Relaxed crystal structures

Mg5TeSe4 (I-4m2), relaxed in r2SCAN+rVV10:
{"group": "I-4m2", "cell": {"a": 4.274, "c": 29.988}, "sites": [["Mg", "2a", 0, 0, 0], ["Mg", "4e", 0, 0, 0.1925], ["Mg", "4e", 0, 0, 0.4041], ["Te", "2c", 0, 0.5, 0.25], ["Se", "4f", 0, 0.5, 0.048], ["Se", "4f", 0, 0.5, 0.6441]]}

Cd5Se4S (I-4), relaxed in r2SCAN+rVV10:
{"group": "I-4", "cell": {"a": 9.564, "c": 6.051}, "sites": [["S", "2a", 0, 0, 0], ["Se", "8g", 0.3996, 0.2024, 0.0001], ["Cd", "2c", 0, 0.5, 0.25], ["Cd", "8g", 0.195, 0.0968, 0.2404]]}

Y5AuSe4 (I4/m), relaxed in r2SCAN+rVV10:
{"group": "I4/m", "cell": {"a": 9.132, "c": 5.805}, "sites": [["Y", "2a", 0, 0, 0], ["Y", "8h", 0.2053, 0.4001, 0], ["Au", "2b", 0, 0, 0.5], ["Se", "8h", 0.0963, 0.696, 0]]}
